Relaxed structures from a DFT study of gaseous GeH3(SH); name: (sulfanyl)germane

They can include metastable forms and fragments. An ion may have rearranged or come apart. Learned potentials proposed many of the starting structures.

The neutral form of GeH3(SH) (1 Ge, 4 H and 1 S atoms, singlet), relaxed in ωB97X-D3(BJ):
6
pbc="F F F"
Ge -0.389 -0.092 -0.386
H 0.538 -0.434 -1.557
H -1.496 0.864 -0.835
H -0.988 -1.377 0.196
S 0.727 1.01 1.18
H 1.609 0.028 1.402

The cation of GeH3(SH) (1 Ge, 4 H and 1 S atoms, charge +1, doublet), relaxed in ωB97X-D3(BJ):
6
pbc="F F F"
Ge -0.516 -0.417 -0.275
H 0.409 -0.804 -1.418
H -1.387 0.808 -0.502
H -1.087 -1.536 0.574
S 1.063 0.494 1.227
H 1.518 1.455 0.394

The anion of GeH3(SH) (1 Ge, 4 H and 1 S atoms, charge -1, doublet), relaxed in ωB97X-D3(BJ):
6
pbc="F F F"
Ge -0.486 -0.357 0.026
H 0.051 -1.123 -1.233
H -1.54 0.619 -0.594
H -1.491 -1.486 0.631
S 1.329 1.558 0.217
H 2.137 0.788 0.954

The neutral form of GeH2(SH) (1 Ge, 3 H and 1 S atoms, doublet), relaxed in ωB97X-D3(BJ):
5
pbc="F F F"
Ge 0.198 -0.767 -0.068
H 1.118 -0.298 -1.218
H -0.979 -1.602 -0.611
S -0.74 0.989 0.891
H 0.403 1.677 1.006

The cation of GeH2(SH) (1 Ge, 3 H and 1 S atoms, charge +1, singlet), relaxed in ωB97X-D3(BJ):
5
pbc="F F F"
Ge -0.04 -0.527 -0.339
H 1.268 -0.327 -1.079
H -0.949 -1.719 -0.557
S -0.677 0.889 1.069
H 0.398 1.684 0.906

The anion of GeH2(SH) (1 Ge, 3 H and 1 S atoms, charge -1, singlet), relaxed in ωB97X-D3(BJ):
5
pbc="F F F"
Ge 0.538 -0.686 -0.348
H 0.117 -0.174 -1.808
H -0.748 -1.637 -0.232
S -0.468 1.138 0.781
H 0.56 1.359 1.607
